Relaxed structures from a DFT study of Ag at the Σ5 (210)[001] symmetric tilt grain boundary in fcc Rh

They can include metastable forms and reference structures, such as a clean host or a free molecule. Learned potentials proposed many of the starting structures, and made any amorphous part.

A periodic cell (AgRh149), relaxed in r2SCAN with the first 25 atoms held:
150
Lattice="9.5015 -4.2492 0 0 8.4984 0 0 0 26.248" pbc="T T T"
Rh 6.651 -1.635 1.146
Rh 0.95 2.614 1.146
Rh 4.751 2.614 1.146
Rh 8.551 2.614 1.146
Rh 2.85 6.863 1.146
Rh 8.551 -3.368 1.787
Rh 2.85 0.881 1.787
Rh 6.651 0.881 1.787
Rh 0.95 5.13 1.787
Rh 4.751 5.13 1.787
Rh 8.551 -3.421 24.378
Rh 2.85 0.828 24.378
Rh 6.651 0.828 24.378
Rh 0.95 5.077 24.378
Rh 4.751 5.077 24.378
Rh 6.651 -1.704 25.025
Rh 0.95 2.545 25.025
Rh 4.751 2.545 25.025
Rh 8.551 2.545 25.025
Rh 2.85 6.794 25.025
Rh 0.95 0.021 26.214
Rh 4.751 0.021 26.214
Rh 8.551 0.021 26.214
Rh 2.85 4.27 26.214
Rh 6.651 4.27 26.214
Rh 4.751 -0.819 2.691
Rh 8.552 -0.819 2.692
Rh 2.85 3.43 2.692
Rh 6.651 3.43 2.691
Rh 0.95 7.68 2.691
Rh 6.651 -2.541 3.575
Rh 0.95 1.707 3.575
Rh 4.75 1.708 3.575
Rh 8.551 1.708 3.574
Rh 2.85 5.958 3.574
Rh 2.85 0.023 4.375
Rh 6.651 0.024 4.375
Rh 0.95 4.272 4.373
Rh 4.75 4.273 4.375
Rh 8.551 4.273 4.375
Rh 4.75 -1.682 5.242
Rh 8.551 -1.682 5.244
Rh 2.849 2.567 5.244
Rh 6.65 2.567 5.243
Rh 0.949 6.816 5.245
Rh 0.95 0.873 6.123
Rh 4.75 0.872 6.118
Rh 8.552 0.872 6.117
Rh 2.85 5.122 6.117
Rh 6.652 5.122 6.118
Rh 2.851 -0.817 6.907
Rh 6.651 -0.816 6.905
Rh 0.95 3.432 6.91
Rh 4.749 3.433 6.905
Rh 8.55 3.432 6.907
Rh 8.554 -2.516 7.79
Rh 2.848 1.733 7.791
Rh 6.648 1.734 7.79
Rh 0.95 5.987 7.784
Rh 4.754 5.984 7.79
Rh 4.749 0.028 8.649
Rh 6.653 4.277 8.649
Rh 0.95 0.029 8.66
Rh 8.552 0.033 8.652
Rh 2.849 4.282 8.652
Rh 6.649 -1.658 9.449
Rh 4.752 2.591 9.449
Rh 0.95 2.6 9.47
Rh 8.551 2.595 9.451
Rh 2.85 6.844 9.451
Rh 8.547 -3.384 10.345
Rh 2.854 0.865 10.346
Rh 6.644 0.865 10.336
Rh 0.95 5.14 10.338
Rh 4.757 5.114 10.336
Rh 4.757 -0.83 11.244
Rh 8.522 -0.844 11.196
Rh 2.88 3.405 11.195
Rh 6.644 3.419 11.243
Rh 0.95 7.646 11.255
Rh 6.646 -2.556 11.898
Rh 0.949 1.66 11.894
Rh 4.755 1.694 11.898
Rh 8.516 1.711 11.9
Rh 2.886 5.961 11.9
Rh 2.863 -0.008 13.087
Rh 6.655 -0.019 13.088
Ag 0.951 4.233 13.082
Rh 4.75 4.229 13.089
Rh 8.541 4.242 13.087
Rh 6.647 -2.599 14.271
Rh 0.951 1.627 14.271
Rh 4.754 1.65 14.271
Rh 8.515 1.672 14.27
Rh 2.886 5.921 14.27
Rh 4.758 -0.867 14.921
Rh 6.645 3.383 14.921
Rh 0.951 7.613 14.909
Rh 8.524 -0.879 14.968
Rh 2.88 3.37 14.967
Rh 8.55 -3.423 15.819
Rh 2.852 0.826 15.819
Rh 6.645 0.825 15.829
Rh 0.95 5.102 15.829
Rh 4.757 5.074 15.828
Rh 6.649 -1.701 16.715
Rh 4.752 2.548 16.715
Rh 0.95 2.558 16.695
Rh 8.551 2.553 16.713
Rh 2.85 6.802 16.713
Rh 0.951 -0.015 17.505
Rh 4.75 -0.016 17.516
Rh 8.553 -0.011 17.513
Rh 2.85 4.238 17.513
Rh 6.654 4.233 17.515
Rh 8.554 -2.562 18.375
Rh 2.848 1.688 18.375
Rh 6.648 1.689 18.375
Rh 0.95 5.941 18.383
Rh 4.754 5.938 18.375
Rh 2.852 -0.866 19.259
Rh 6.652 -0.865 19.259
Rh 0.95 3.384 19.255
Rh 4.75 3.384 19.259
Rh 8.55 3.384 19.259
Rh 0.951 0.822 20.04
Rh 4.751 0.821 20.044
Rh 8.552 0.821 20.046
Rh 2.85 5.07 20.045
Rh 6.652 5.07 20.044
Rh 4.751 -1.732 20.925
Rh 8.552 -1.732 20.924
Rh 2.85 2.517 20.924
Rh 6.651 2.517 20.925
Rh 0.95 6.766 20.922
Rh 2.85 -0.031 21.793
Rh 6.651 -0.03 21.793
Rh 0.95 4.218 21.794
Rh 4.751 4.219 21.793
Rh 8.552 4.219 21.793
Rh 6.652 -2.597 22.588
Rh 0.951 1.652 22.587
Rh 4.751 1.652 22.588
Rh 8.552 1.653 22.589
Rh 2.851 5.902 22.589
Rh 4.751 -0.871 23.477
Rh 8.552 -0.871 23.476
Rh 2.85 3.378 23.476
Rh 6.651 3.378 23.476
Rh 0.951 7.628 23.476

A periodic cell (AgRh149), relaxed in r2SCAN with the first 25 atoms held:
150
Lattice="9.5015 -4.2492 0 0 8.4984 0 0 0 26.248" pbc="T T T"
Rh 6.651 -1.635 1.146
Rh 0.95 2.614 1.146
Rh 4.751 2.614 1.146
Rh 8.551 2.614 1.146
Rh 2.85 6.863 1.146
Rh 8.551 -3.368 1.787
Rh 2.85 0.881 1.787
Rh 6.651 0.881 1.787
Rh 0.95 5.13 1.787
Rh 4.751 5.13 1.787
Rh 8.551 -3.421 24.378
Rh 2.85 0.828 24.378
Rh 6.651 0.828 24.378
Rh 0.95 5.077 24.378
Rh 4.751 5.077 24.378
Rh 6.651 -1.704 25.025
Rh 0.95 2.545 25.025
Rh 4.751 2.545 25.025
Rh 8.551 2.545 25.025
Rh 2.85 6.794 25.025
Rh 0.95 0.021 26.214
Rh 4.751 0.021 26.214
Rh 8.551 0.021 26.214
Rh 2.85 4.27 26.214
Rh 6.651 4.27 26.214
Rh 4.751 -0.814 2.691
Rh 8.551 -0.814 2.692
Rh 2.85 3.435 2.691
Rh 6.651 3.435 2.691
Rh 0.95 7.685 2.691
Rh 6.65 -2.534 3.577
Rh 0.95 1.715 3.578
Rh 4.75 1.715 3.577
Rh 8.551 1.715 3.577
Rh 2.85 5.965 3.577
Rh 2.85 0.034 4.376
Rh 6.65 0.033 4.376
Rh 0.95 4.283 4.376
Rh 4.75 4.282 4.376
Rh 8.551 4.283 4.377
Rh 4.75 -1.669 5.246
Rh 8.551 -1.669 5.246
Rh 2.85 2.58 5.246
Rh 6.65 2.581 5.243
Rh 0.949 6.831 5.243
Rh 0.949 0.887 6.126
Rh 4.75 0.888 6.124
Rh 8.551 0.888 6.123
Rh 2.851 5.137 6.124
Rh 6.652 5.136 6.125
Rh 2.849 -0.8 6.911
Rh 6.65 -0.798 6.909
Rh 4.751 3.449 6.911
Rh 8.551 3.448 6.912
Rh 0.95 3.451 6.91
Rh 8.552 -2.496 7.794
Rh 2.849 1.754 7.793
Rh 6.652 1.754 7.79
Rh 0.95 6.003 7.79
Rh 4.753 6.003 7.793
Rh 0.947 0.052 8.666
Rh 4.748 0.052 8.658
Rh 8.551 0.053 8.659
Rh 2.852 4.301 8.659
Rh 6.654 4.301 8.665
Rh 6.652 -1.632 9.457
Rh 0.948 2.618 9.457
Rh 4.753 2.621 9.457
Rh 8.551 2.623 9.462
Rh 2.848 6.87 9.457
Rh 2.839 0.898 10.346
Rh 6.648 0.895 10.34
Rh 0.952 5.145 10.34
Rh 4.761 5.147 10.346
Rh 8.551 -3.349 10.357
Rh 4.737 -0.813 11.239
Rh 2.864 3.437 11.239
Rh 8.552 -0.803 11.251
Rh 6.652 3.451 11.259
Rh 0.949 7.699 11.259
Rh 6.662 -2.492 11.916
Rh 4.738 1.725 11.893
Rh 8.55 1.711 11.894
Rh 0.94 1.757 11.916
Rh 2.862 5.974 11.893
Rh 6.569 0.07 13.008
Rh 1.034 4.319 13.01
Rh 2.871 -0.039 13.096
Rh 4.731 4.209 13.097
Rh 8.552 4.249 13.094
Rh 6.574 -2.691 14.271
Rh 1.026 1.557 14.271
Rh 4.74 1.631 14.278
Rh 8.551 1.733 14.256
Rh 2.86 5.879 14.278
Ag 8.551 -0.917 14.706
Rh 4.773 -0.891 14.909
Rh 6.63 3.347 14.921
Rh 2.829 3.358 14.91
Rh 0.972 7.596 14.922
Rh 8.551 -3.475 15.81
Rh 2.872 0.797 15.841
Rh 6.657 0.824 15.823
Rh 4.729 5.046 15.841
Rh 0.944 5.073 15.822
Rh 6.648 -1.729 16.699
Rh 0.952 2.521 16.699
Rh 4.751 2.525 16.713
Rh 8.551 2.515 16.721
Rh 2.85 6.774 16.713
Rh 0.951 -0.038 17.508
Rh 4.758 -0.044 17.509
Rh 8.552 -0.037 17.511
Rh 2.844 4.205 17.509
Rh 6.651 4.212 17.508
Rh 8.552 -2.58 18.361
Rh 2.85 1.669 18.381
Rh 6.653 1.667 18.381
Rh 0.947 5.916 18.381
Rh 4.751 5.918 18.38
Rh 6.654 -0.885 19.25
Rh 0.947 3.364 19.25
Rh 2.85 -0.883 19.259
Rh 4.751 3.367 19.259
Rh 8.551 3.368 19.264
Rh 0.949 0.807 20.04
Rh 4.749 0.806 20.035
Rh 8.552 0.809 20.05
Rh 2.852 5.056 20.035
Rh 6.653 5.056 20.04
Rh 4.751 -1.742 20.925
Rh 8.552 -1.744 20.92
Rh 2.85 2.507 20.925
Rh 6.648 2.507 20.926
Rh 0.954 6.756 20.926
Rh 2.85 -0.039 21.794
Rh 6.65 -0.04 21.793
Rh 0.951 4.209 21.793
Rh 4.75 4.211 21.794
Rh 8.551 4.212 21.793
Rh 6.651 -2.603 22.586
Rh 0.951 1.646 22.587
Rh 4.751 1.645 22.587
Rh 8.552 1.643 22.581
Rh 2.851 5.894 22.587
Rh 4.751 -0.875 23.476
Rh 8.552 -0.876 23.477
Rh 2.851 3.374 23.476
Rh 6.652 3.374 23.477
Rh 0.95 7.623 23.477

A periodic cell (AgRh149), relaxed in r2SCAN with the first 25 atoms held:
150
Lattice="9.5015 -4.2492 0 0 8.4984 0 0 0 26.248" pbc="T T T"
Rh 6.651 -1.635 1.146
Rh 0.95 2.614 1.146
Rh 4.751 2.614 1.146
Rh 8.551 2.614 1.146
Rh 2.85 6.863 1.146
Rh 8.551 -3.368 1.787
Rh 2.85 0.881 1.787
Rh 6.651 0.881 1.787
Rh 0.95 5.13 1.787
Rh 4.751 5.13 1.787
Rh 8.551 -3.421 24.378
Rh 2.85 0.828 24.378
Rh 6.651 0.828 24.378
Rh 0.95 5.077 24.378
Rh 4.751 5.077 24.378
Rh 6.651 -1.704 25.025
Rh 0.95 2.545 25.025
Rh 4.751 2.545 25.025
Rh 8.551 2.545 25.025
Rh 2.85 6.794 25.025
Rh 0.95 0.021 26.214
Rh 4.751 0.021 26.214
Rh 8.551 0.021 26.214
Rh 2.85 4.27 26.214
Rh 6.651 4.27 26.214
Rh 4.75 -0.82 2.691
Rh 8.551 -0.822 2.69
Rh 2.851 3.429 2.691
Rh 6.651 3.429 2.69
Rh 0.95 7.678 2.69
Rh 6.65 -2.544 3.576
Rh 0.95 1.705 3.576
Rh 4.75 1.704 3.575
Rh 8.551 1.702 3.58
Rh 2.851 5.954 3.575
Rh 2.85 0.02 4.374
Rh 6.649 0.018 4.373
Rh 0.951 4.268 4.374
Rh 4.75 4.269 4.374
Rh 8.551 4.27 4.374
Rh 4.75 -1.686 5.242
Rh 8.55 -1.687 5.247
Rh 2.849 2.563 5.242
Rh 6.647 2.563 5.241
Rh 0.953 6.813 5.241
Rh 0.948 0.865 6.123
Rh 4.749 0.865 6.127
Rh 8.551 0.868 6.112
Rh 2.852 5.115 6.127
Rh 6.652 5.115 6.123
Rh 2.849 -0.825 6.906
Rh 6.654 -0.827 6.913
Rh 0.947 3.422 6.913
Rh 4.751 3.424 6.906
Rh 8.551 3.426 6.902
Rh 8.552 -2.524 7.806
Rh 2.85 1.724 7.785
Rh 6.654 1.722 7.785
Rh 0.947 5.972 7.785
Rh 4.751 5.973 7.786
Rh 0.949 0.018 8.659
Rh 4.756 0.01 8.654
Rh 8.551 0.019 8.651
Rh 2.844 4.26 8.654
Rh 6.652 4.267 8.659
Rh 8.55 2.568 9.444
Rh 6.648 -1.673 9.463
Rh 0.953 2.576 9.463
Rh 4.754 2.578 9.451
Rh 2.848 6.827 9.452
Rh 2.872 0.849 10.322
Rh 6.654 0.876 10.341
Rh 0.946 5.125 10.341
Rh 4.729 5.098 10.322
Rh 8.55 -3.423 10.357
Rh 2.836 3.404 11.249
Rh 6.631 3.396 11.248
Rh 0.97 7.646 11.248
Rh 4.764 -0.845 11.25
Ag 8.551 -0.862 11.439
Rh 6.566 -2.629 11.898
Rh 1.033 1.62 11.897
Rh 4.743 1.682 11.894
Rh 8.552 1.791 11.918
Rh 2.857 5.931 11.894
Rh 2.863 -0.03 13.084
Rh 4.74 4.219 13.084
Rh 8.553 4.266 13.084
Rh 6.558 0.034 13.157
Rh 1.045 4.282 13.156
Rh 6.661 -2.554 14.262
Rh 8.551 1.646 14.27
Rh 0.94 1.695 14.262
Rh 4.734 1.672 14.278
Rh 2.866 5.921 14.278
Rh 4.737 -0.858 14.929
Rh 8.552 -0.854 14.916
Rh 2.866 3.391 14.929
Rh 6.656 3.399 14.904
Rh 0.946 7.648 14.904
Rh 8.551 -3.401 15.813
Rh 2.839 0.847 15.823
Rh 6.647 0.844 15.823
Rh 0.954 5.094 15.824
Rh 4.761 5.096 15.823
Rh 6.653 -1.685 16.711
Rh 0.948 2.564 16.711
Rh 4.753 2.567 16.709
Rh 8.551 2.566 16.699
Rh 2.848 6.816 16.709
Rh 0.947 -0.005 17.501
Rh 4.749 -0.003 17.509
Rh 8.551 -0.001 17.506
Rh 2.853 4.247 17.508
Rh 6.655 4.245 17.501
Rh 8.551 -2.551 18.374
Rh 2.849 1.699 18.375
Rh 6.652 1.699 18.376
Rh 0.949 5.948 18.377
Rh 4.753 5.948 18.375
Rh 2.849 -0.857 19.255
Rh 6.651 -0.856 19.257
Rh 0.95 3.393 19.256
Rh 4.751 3.392 19.255
Rh 8.551 3.39 19.252
Rh 0.949 0.828 20.038
Rh 4.751 0.829 20.04
Rh 8.552 0.829 20.041
Rh 2.851 5.078 20.04
Rh 6.652 5.077 20.038
Rh 4.751 -1.726 20.922
Rh 8.552 -1.725 20.923
Rh 2.851 2.524 20.922
Rh 6.651 2.524 20.925
Rh 0.951 6.774 20.925
Rh 2.85 -0.025 21.791
Rh 6.651 -0.025 21.792
Rh 0.951 4.224 21.792
Rh 4.751 4.224 21.791
Rh 8.551 4.224 21.791
Rh 6.651 -2.593 22.585
Rh 0.951 1.656 22.585
Rh 4.751 1.656 22.586
Rh 8.552 1.657 22.586
Rh 2.851 5.906 22.586
Rh 4.751 -0.868 23.476
Rh 8.552 -0.869 23.476
Rh 2.851 3.381 23.476
Rh 6.651 3.38 23.476
Rh 0.95 7.63 23.476

A periodic cell (AgRh149), relaxed in r2SCAN with the first 25 atoms held:
150
Lattice="9.5015 -4.2492 0 0 8.4984 0 0 0 26.248" pbc="T T T"
Rh 6.651 -1.635 1.146
Rh 0.95 2.614 1.146
Rh 4.751 2.614 1.146
Rh 8.551 2.614 1.146
Rh 2.85 6.863 1.146
Rh 8.551 -3.368 1.787
Rh 2.85 0.881 1.787
Rh 6.651 0.881 1.787
Rh 0.95 5.13 1.787
Rh 4.751 5.13 1.787
Rh 8.551 -3.421 24.378
Rh 2.85 0.828 24.378
Rh 6.651 0.828 24.378
Rh 0.95 5.077 24.378
Rh 4.751 5.077 24.378
Rh 6.651 -1.704 25.025
Rh 0.95 2.545 25.025
Rh 4.751 2.545 25.025
Rh 8.551 2.545 25.025
Rh 2.85 6.794 25.025
Rh 0.95 0.021 26.214
Rh 4.751 0.021 26.214
Rh 8.551 0.021 26.214
Rh 2.85 4.27 26.214
Rh 6.651 4.27 26.214
Rh 4.751 -0.814 2.69
Rh 8.551 -0.815 2.689
Rh 2.852 3.434 2.689
Rh 6.651 3.435 2.69
Rh 0.95 7.685 2.691
Rh 6.651 -2.535 3.574
Rh 0.95 1.714 3.578
Rh 4.75 1.714 3.574
Rh 8.549 1.713 3.575
Rh 2.852 5.963 3.576
Rh 2.848 0.031 4.377
Rh 6.647 0.031 4.381
Rh 0.95 4.284 4.366
Rh 4.754 4.281 4.381
Rh 8.553 4.28 4.377
Rh 4.748 -1.673 5.24
Rh 8.55 -1.672 5.244
Rh 2.851 2.578 5.243
Rh 6.652 2.577 5.24
Rh 0.949 6.828 5.246
Rh 0.95 0.889 6.138
Rh 4.755 0.88 6.117
Rh 8.548 0.885 6.123
Rh 2.853 5.134 6.123
Rh 6.646 5.129 6.117
Rh 2.851 -0.807 6.911
Rh 6.646 -0.809 6.912
Rh 4.755 3.441 6.912
Rh 8.55 3.442 6.91
Rh 0.95 3.463 6.876
Rh 8.519 -2.518 7.772
Rh 2.883 1.732 7.772
Rh 6.644 1.755 7.794
Rh 0.95 5.98 7.801
Rh 4.759 6.004 7.794
Rh 0.95 0.01 8.655
Rh 4.753 0.047 8.668
Rh 8.513 0.075 8.652
Rh 2.888 4.324 8.652
Rh 6.649 4.296 8.668
Rh 6.667 -1.636 9.464
Ag 0.95 2.625 9.455
Rh 4.735 2.613 9.463
Rh 8.545 2.615 9.463
Rh 2.857 6.864 9.462
Rh 8.53 -3.384 10.38
Rh 2.871 0.865 10.38
Rh 6.649 0.889 10.353
Rh 4.751 5.138 10.354
Rh 0.949 5.184 10.369
Rh 4.757 -0.812 11.263
Rh 8.528 -0.809 11.311
Rh 2.873 3.441 11.31
Rh 6.644 3.437 11.264
Rh 0.95 7.7 11.263
Rh 6.637 -2.523 11.914
Rh 0.95 1.73 11.928
Rh 4.765 1.727 11.914
Rh 8.542 1.724 11.906
Rh 2.859 5.973 11.906
Rh 2.862 -0.031 13.111
Rh 6.652 -0.01 13.109
Rh 4.751 4.239 13.109
Rh 8.541 4.218 13.111
Rh 0.951 4.252 13.099
Rh 6.649 -2.621 14.281
Rh 0.949 1.628 14.282
Rh 4.751 1.628 14.281
Rh 8.55 1.637 14.279
Rh 2.85 5.886 14.279
Rh 4.754 -0.885 14.918
Rh 8.554 -0.884 14.907
Rh 2.849 3.365 14.907
Rh 6.649 3.364 14.918
Rh 0.951 7.614 14.919
Rh 8.549 -3.436 15.825
Rh 2.852 0.813 15.825
Rh 6.652 0.815 15.826
Rh 0.95 5.066 15.823
Rh 4.748 5.064 15.826
Rh 6.652 -1.712 16.707
Rh 0.95 2.534 16.699
Rh 4.749 2.537 16.707
Rh 8.551 2.537 16.71
Rh 2.85 6.786 16.71
Rh 0.95 -0.029 17.508
Rh 4.751 -0.028 17.508
Rh 8.553 -0.03 17.506
Rh 2.849 4.22 17.506
Rh 6.651 4.221 17.508
Rh 8.552 -2.572 18.376
Rh 2.849 1.677 18.376
Rh 6.651 1.676 18.377
Rh 0.95 5.925 18.377
Rh 4.75 5.926 18.377
Rh 2.85 -0.877 19.255
Rh 6.651 -0.877 19.254
Rh 0.95 3.372 19.255
Rh 4.75 3.372 19.254
Rh 8.551 3.372 19.256
Rh 0.95 0.811 20.041
Rh 4.751 0.812 20.04
Rh 8.552 0.811 20.04
Rh 2.851 5.06 20.04
Rh 6.652 5.061 20.04
Rh 4.751 -1.739 20.924
Rh 8.552 -1.739 20.923
Rh 2.851 2.51 20.923
Rh 6.651 2.51 20.924
Rh 0.951 6.759 20.924
Rh 2.85 -0.036 21.791
Rh 6.651 -0.036 21.791
Rh 0.95 4.214 21.792
Rh 4.751 4.213 21.791
Rh 8.551 4.213 21.791
Rh 6.651 -2.601 22.586
Rh 0.951 1.648 22.587
Rh 4.751 1.648 22.587
Rh 8.552 1.648 22.586
Rh 2.851 5.897 22.586
Rh 4.751 -0.874 23.476
Rh 8.552 -0.874 23.476
Rh 2.851 3.376 23.476
Rh 6.651 3.375 23.476
Rh 0.95 7.625 23.476

A periodic cell (AgRh149), relaxed in r2SCAN with the first 25 atoms held:
150
Lattice="9.5015 -4.2492 0 0 8.4984 0 0 0 26.248" pbc="T T T"
Rh 6.651 -1.635 1.146
Rh 0.95 2.614 1.146
Rh 4.751 2.614 1.146
Rh 8.551 2.614 1.146
Rh 2.85 6.863 1.146
Rh 8.551 -3.368 1.787
Rh 2.85 0.881 1.787
Rh 6.651 0.881 1.787
Rh 0.95 5.13 1.787
Rh 4.751 5.13 1.787
Rh 8.551 -3.421 24.378
Rh 2.85 0.828 24.378
Rh 6.651 0.828 24.378
Rh 0.95 5.077 24.378
Rh 4.751 5.077 24.378
Rh 6.651 -1.704 25.025
Rh 0.95 2.545 25.025
Rh 4.751 2.545 25.025
Rh 8.551 2.545 25.025
Rh 2.85 6.794 25.025
Rh 0.95 0.021 26.214
Rh 4.751 0.021 26.214
Rh 8.551 0.021 26.214
Rh 2.85 4.27 26.214
Rh 6.651 4.27 26.214
Rh 4.751 -0.82 2.692
Rh 8.551 -0.819 2.691
Rh 2.851 3.43 2.691
Rh 6.651 3.43 2.692
Rh 0.95 7.679 2.692
Rh 6.651 -2.543 3.576
Rh 0.95 1.706 3.576
Rh 4.751 1.706 3.576
Rh 8.551 1.706 3.576
Rh 2.851 5.955 3.576
Rh 2.85 0.022 4.376
Rh 6.651 0.022 4.376
Rh 0.95 4.271 4.375
Rh 4.75 4.271 4.376
Rh 8.551 4.271 4.376
Rh 4.75 -1.684 5.244
Rh 8.551 -1.684 5.244
Rh 2.85 2.565 5.244
Rh 6.65 2.565 5.244
Rh 0.949 6.814 5.244
Rh 0.95 0.868 6.122
Rh 4.751 0.868 6.122
Rh 8.552 0.868 6.123
Rh 2.851 5.117 6.123
Rh 6.651 5.118 6.122
Rh 2.85 -0.822 6.909
Rh 6.651 -0.822 6.91
Rh 0.95 3.427 6.909
Rh 4.75 3.427 6.91
Rh 8.551 3.427 6.909
Rh 8.553 -2.52 7.79
Rh 2.85 1.73 7.79
Rh 6.652 1.729 7.79
Rh 0.951 5.978 7.789
Rh 4.751 5.978 7.79
Rh 0.95 0.024 8.657
Rh 4.751 0.024 8.657
Rh 8.553 0.023 8.659
Rh 2.849 4.272 8.659
Rh 6.65 4.273 8.657
Rh 6.652 -1.661 9.456
Rh 0.95 2.586 9.464
Rh 4.75 2.588 9.456
Rh 8.552 2.588 9.454
Rh 2.85 6.837 9.454
Rh 8.548 -3.389 10.34
Rh 2.853 0.861 10.34
Rh 6.652 0.863 10.339
Rh 0.95 5.113 10.343
Rh 4.748 5.112 10.339
Rh 4.753 -0.84 11.247
Rh 6.649 3.409 11.246
Rh 0.95 7.659 11.246
Rh 8.552 -0.839 11.256
Rh 2.85 3.41 11.256
Rh 6.649 -2.566 11.888
Rh 0.95 1.682 11.885
Rh 4.753 1.683 11.889
Rh 8.551 1.69 11.89
Rh 2.85 5.939 11.89
Rh 2.863 -0.027 13.069
Rh 6.652 -0.01 13.068
Rh 4.752 4.24 13.068
Rh 8.54 4.222 13.068
Rh 0.951 4.251 13.074
Rh 0.949 1.678 14.24
Rh 6.638 -2.577 14.257
Rh 4.761 1.672 14.258
Rh 8.54 1.673 14.263
Rh 2.859 5.922 14.263
Rh 4.759 -0.857 14.901
Rh 8.529 -0.851 14.853
Rh 2.874 3.399 14.854
Rh 6.644 3.392 14.9
Rh 0.95 7.657 14.902
Rh 8.53 -3.433 15.787
Rh 2.87 0.817 15.787
Rh 6.648 0.842 15.812
Rh 0.949 5.136 15.796
Rh 4.752 5.091 15.812
Rh 6.667 -1.687 16.701
Ag 0.95 2.577 16.71
Rh 4.734 2.562 16.701
Rh 8.545 2.564 16.701
Rh 2.856 6.813 16.702
Rh 0.95 -0.041 17.51
Rh 4.753 -0.005 17.497
Rh 8.513 0.024 17.513
Rh 6.649 4.244 17.497
Rh 2.889 4.273 17.513
Rh 8.52 -2.571 18.394
Rh 2.881 1.679 18.395
Rh 6.644 1.703 18.372
Rh 0.949 5.927 18.366
Rh 4.758 5.952 18.372
Rh 2.851 -0.862 19.254
Rh 6.647 -0.863 19.252
Rh 0.949 3.408 19.29
Rh 4.755 3.385 19.252
Rh 8.55 3.387 19.254
Rh 0.951 0.832 20.025
Rh 4.755 0.824 20.046
Rh 8.548 0.829 20.04
Rh 2.854 5.078 20.04
Rh 6.646 5.073 20.046
Rh 4.75 -1.727 20.927
Rh 8.55 -1.726 20.924
Rh 2.852 2.523 20.924
Rh 6.652 2.522 20.927
Rh 0.95 6.773 20.922
Rh 2.848 -0.026 21.791
Rh 6.647 -0.026 21.786
Rh 0.95 4.226 21.802
Rh 4.754 4.224 21.786
Rh 8.553 4.223 21.791
Rh 6.651 -2.593 22.589
Rh 0.95 1.656 22.584
Rh 4.751 1.656 22.589
Rh 8.55 1.656 22.587
Rh 2.853 5.905 22.587
Rh 4.751 -0.868 23.478
Rh 8.551 -0.869 23.478
Rh 2.852 3.38 23.478
Rh 6.651 3.381 23.477
Rh 0.95 7.631 23.477
